Relaxed structures: Immm Ti3B4(001) on Fm-3m Na2Te(111)

9 cells of Ti3B4(001) on 4 of Na2Te(111), with [100] along [1-21]; the film is strained by +4.6% and −2.8% in the plane and −0.7% along its normal. The learned potential PET-MAD placed the film on the substrate, for up to three pairs of terminations. DFT then relaxed up to 6 Å on each side of the interface, with the rest of the substrate held and the rest of the film rigid, and the same atoms of each slab alone.

The interface (72 B, 40 Na, 20 Te and 54 Ti atoms), relaxed in r2SCAN+rVV10:
186
Lattice="0 8.8469 0 -10.2155 0 0 0 0 46.08" pbc="T T F"
Na -7.659 1.477 7.022
Na -2.552 1.477 7.022
Na -10.213 5.901 7.022
Na -5.106 5.901 7.022
Te -10.211 2.951 7.891
Te -5.104 2.951 7.891
Te -7.657 7.375 7.891
Te -2.55 7.375 7.891
Na -10.208 0.006 8.992
Na -5.101 0.006 8.992
Na -7.655 4.429 8.992
Na -2.547 4.429 8.992
Na -5.112 2.945 11.054
Na -0.004 2.945 11.054
Na -7.666 7.369 11.054
Na -2.558 7.369 11.054
Te -5.108 0 12.102
Te 0 0 12.102
Te -7.662 4.423 12.102
Te -2.554 4.423 12.102
Na -7.662 1.474 13.145
Na -2.554 1.474 13.145
Na -5.108 5.898 13.145
Na 0 5.898 13.145
Na -5.108 0 15.23
Na 0 0 15.23
Na -7.662 4.423 15.23
Na -2.554 4.423 15.23
Te -7.662 1.474 16.273
Te -2.554 1.474 16.273
Te -5.108 5.898 16.273
Te 0 5.898 16.273
Na -5.108 2.949 17.316
Na 0 2.949 17.316
Na -7.662 7.372 17.316
Na -2.554 7.372 17.316
Na -7.662 1.474 19.401
Na -2.554 1.474 19.401
Na -5.108 5.898 19.401
Na 0 5.898 19.401
Te -5.108 2.949 20.443
Te 0 2.949 20.443
Te -7.662 7.372 20.443
Te -2.554 7.372 20.443
Na -5.108 8.818 21.318
Na 0 0.017 21.463
Na -7.708 4.432 21.471
Na -2.508 4.432 21.471
Na -5.108 2.845 23.483
Na -0.001 2.993 23.504
Na -7.777 7.381 23.538
Na -2.441 7.382 23.538
Te -5.11 8.655 24.316
Te 0 0.177 24.605
Te -7.808 4.429 24.637
Te -2.41 4.43 24.636
Na -5.109 5.71 24.56
Na -7.392 1.463 25.064
Na -2.826 1.463 25.065
Na -0.001 6.114 25.071
Ti -5.108 8.822 27.393
Ti -8.524 2.995 27.473
Ti -5.108 2.98 27.489
Ti -1.692 2.995 27.473
Ti -8.447 5.845 27.485
Ti -1.77 5.845 27.485
Ti -8.588 8.809 27.452
Ti -1.628 8.809 27.452
Ti -5.108 5.865 27.563
B -6.835 1.467 28.083
B -3.381 1.466 28.083
B 0 1.484 28.141
B 0 4.426 28.141
B 0 7.324 28.122
B -6.818 7.356 28.13
B -3.398 7.356 28.13
B -6.785 4.411 28.192
B -3.431 4.411 28.192
B -6.821 2.925 29.041
B -3.396 2.925 29.041
B 0 2.943 29.046
B 0 5.883 29.043
B -6.821 8.84 28.996
B -3.396 8.84 28.996
B 0 8.831 29.035
B -6.814 5.891 29.073
B -3.402 5.891 29.073
Ti -8.518 1.458 29.902
Ti -5.108 1.458 29.883
Ti -1.698 1.458 29.902
Ti -8.515 4.412 29.915
Ti -5.108 4.406 29.934
Ti -1.702 4.412 29.915
Ti -8.517 7.362 29.908
Ti -5.108 7.369 29.899
Ti -1.699 7.362 29.908
B -6.814 2.929 30.807
B -3.402 2.929 30.807
B 0 2.94 30.808
B -6.814 5.889 30.822
B -3.402 5.889 30.822
B 0 5.885 30.808
B -6.811 8.838 30.786
B -3.405 8.838 30.786
B 0 8.833 30.802
B -6.811 1.458 31.73
B -3.405 1.458 31.73
B -0.001 1.462 31.733
B -6.811 4.408 31.742
B -3.405 4.408 31.742
B 0 4.412 31.742
B -6.812 7.367 31.734
B -3.405 7.367 31.734
B 0 7.36 31.735
Ti -8.513 2.937 32.408
Ti -5.108 2.937 32.408
Ti -1.703 2.937 32.408
Ti -8.513 5.886 32.408
Ti -5.108 5.886 32.408
Ti -1.703 5.886 32.408
Ti -8.513 8.835 32.408
Ti -5.108 8.835 32.408
Ti -1.703 8.835 32.408
Ti -6.811 1.461 34.211
Ti -3.406 1.461 34.211
Ti -0.001 1.461 34.211
Ti -6.811 4.41 34.211
Ti -3.406 4.41 34.211
Ti -0.001 4.41 34.211
Ti -6.811 7.359 34.211
Ti -3.406 7.359 34.211
Ti -0.001 7.359 34.211
B -8.515 2.936 34.889
B -5.11 2.936 34.889
B -1.704 2.936 34.889
B -8.515 5.885 34.889
B -5.11 5.885 34.889
B -1.704 5.885 34.889
B -8.515 8.834 34.889
B -5.11 8.834 34.889
B -1.704 8.834 34.889
B -8.514 1.462 35.81
B -5.109 1.462 35.81
B -1.704 1.462 35.81
B -8.514 4.411 35.81
B -5.109 4.411 35.81
B -1.704 4.411 35.81
B -8.514 7.36 35.81
B -5.109 7.36 35.81
B -1.704 7.36 35.81
Ti -6.812 2.937 36.706
Ti -3.407 2.937 36.706
Ti -0.002 2.937 36.706
Ti -6.812 5.886 36.706
Ti -3.407 5.886 36.706
Ti -0.002 5.886 36.706
Ti -6.812 8.835 36.706
Ti -3.407 8.835 36.706
Ti -0.002 8.835 36.706
B -8.515 1.463 37.568
B -5.109 1.463 37.568
B -1.704 1.463 37.568
B -8.515 4.412 37.568
B -5.109 4.412 37.568
B -1.704 4.412 37.568
B -8.515 7.361 37.568
B -5.109 7.361 37.568
B -1.704 7.361 37.568
B -8.517 2.938 38.497
B -5.112 2.938 38.497
B -1.706 2.938 38.497
B -8.517 5.887 38.497
B -5.112 5.887 38.497
B -1.706 5.887 38.497
B -8.517 8.835 38.497
B -5.112 8.835 38.497
B -1.706 8.835 38.497
Ti -6.812 1.463 39.129
Ti -3.407 1.463 39.129
Ti -0.002 1.463 39.129
Ti -6.812 4.412 39.129
Ti -3.407 4.412 39.129
Ti -0.002 4.412 39.129
Ti -6.812 7.361 39.129
Ti -3.407 7.361 39.129
Ti -0.002 7.361 39.129

The strained slab of Immm Ti3B4(001) alone (72 B and 54 Ti atoms), relaxed in r2SCAN+rVV10:
126
Lattice="0 8.8469 0 -10.2155 0 0 0 0 25.6" pbc="T T F"
Ti -8.512 2.937 6.971
Ti -5.107 2.937 6.971
Ti -1.702 2.937 6.971
Ti -8.512 5.886 6.971
Ti -5.107 5.886 6.971
Ti -1.702 5.886 6.971
Ti -8.512 8.835 6.971
Ti -5.107 8.835 6.971
Ti -1.702 8.835 6.971
B -6.81 1.463 7.624
B -3.405 1.463 7.624
B 0 1.463 7.624
B -6.81 4.412 7.624
B -3.405 4.412 7.624
B 0 4.412 7.624
B -6.81 7.361 7.624
B -3.405 7.361 7.624
B 0 7.361 7.624
B -6.81 2.937 8.529
B -3.405 2.937 8.529
B 0 2.937 8.529
B -6.81 5.886 8.529
B -3.405 5.886 8.529
B 0 5.886 8.529
B -6.81 8.835 8.529
B -3.405 8.835 8.529
B 0 8.835 8.529
Ti -8.513 1.463 9.397
Ti -5.107 1.463 9.397
Ti -1.702 1.463 9.397
Ti -8.513 4.412 9.397
Ti -5.107 4.412 9.397
Ti -1.702 4.412 9.397
Ti -8.513 7.361 9.397
Ti -5.107 7.361 9.397
Ti -1.702 7.361 9.397
B -6.81 2.937 10.298
B -3.405 2.937 10.298
B 0.001 2.937 10.298
B -6.81 5.886 10.298
B -3.405 5.886 10.298
B 0.001 5.886 10.298
B -6.81 8.835 10.298
B -3.405 8.835 10.298
B 0.001 8.835 10.298
B -6.81 1.463 11.227
B -3.405 1.463 11.227
B 0.001 1.463 11.227
B -6.81 4.412 11.227
B -3.405 4.412 11.227
B 0.001 4.412 11.227
B -6.81 7.361 11.227
B -3.405 7.361 11.227
B 0.001 7.361 11.227
Ti -8.512 2.937 11.898
Ti -5.107 2.937 11.898
Ti -1.702 2.937 11.898
Ti -8.512 5.886 11.898
Ti -5.107 5.886 11.898
Ti -1.702 5.886 11.898
Ti -8.512 8.835 11.898
Ti -5.107 8.835 11.898
Ti -1.702 8.835 11.898
Ti -6.81 1.462 13.701
Ti -3.405 1.462 13.701
Ti 0 1.462 13.701
Ti -6.81 4.411 13.701
Ti -3.405 4.411 13.701
Ti 0 4.411 13.701
Ti -6.81 7.36 13.701
Ti -3.405 7.36 13.701
Ti 0 7.36 13.701
B -8.514 2.937 14.379
B -5.109 2.937 14.379
B -1.703 2.937 14.379
B -8.514 5.886 14.379
B -5.109 5.886 14.379
B -1.703 5.886 14.379
B -8.514 8.835 14.379
B -5.109 8.835 14.379
B -1.703 8.835 14.379
B -8.513 1.463 15.3
B -5.108 1.463 15.3
B -1.703 1.463 15.3
B -8.513 4.412 15.3
B -5.108 4.412 15.3
B -1.703 4.412 15.3
B -8.513 7.361 15.3
B -5.108 7.361 15.3
B -1.703 7.361 15.3
Ti -6.811 2.937 16.196
Ti -3.406 2.937 16.196
Ti -0.001 2.937 16.196
Ti -6.811 5.886 16.196
Ti -3.406 5.886 16.196
Ti -0.001 5.886 16.196
Ti -6.811 8.835 16.196
Ti -3.406 8.835 16.196
Ti -0.001 8.835 16.196
B -8.514 1.464 17.058
B -5.109 1.464 17.058
B -1.703 1.464 17.058
B -8.514 4.413 17.058
B -5.109 4.413 17.058
B -1.703 4.413 17.058
B -8.514 7.362 17.058
B -5.109 7.362 17.058
B -1.703 7.362 17.058
B -8.516 2.938 17.987
B -5.111 2.938 17.987
B -1.706 2.938 17.987
B -8.516 5.887 17.987
B -5.111 5.887 17.987
B -1.706 5.887 17.987
B -8.516 8.836 17.987
B -5.111 8.836 17.987
B -1.706 8.836 17.987
Ti -6.811 1.464 18.619
Ti -3.406 1.464 18.619
Ti -0.001 1.464 18.619
Ti -6.811 4.413 18.619
Ti -3.406 4.413 18.619
Ti -0.001 4.413 18.619
Ti -6.811 7.362 18.619
Ti -3.406 7.362 18.619
Ti -0.001 7.362 18.619
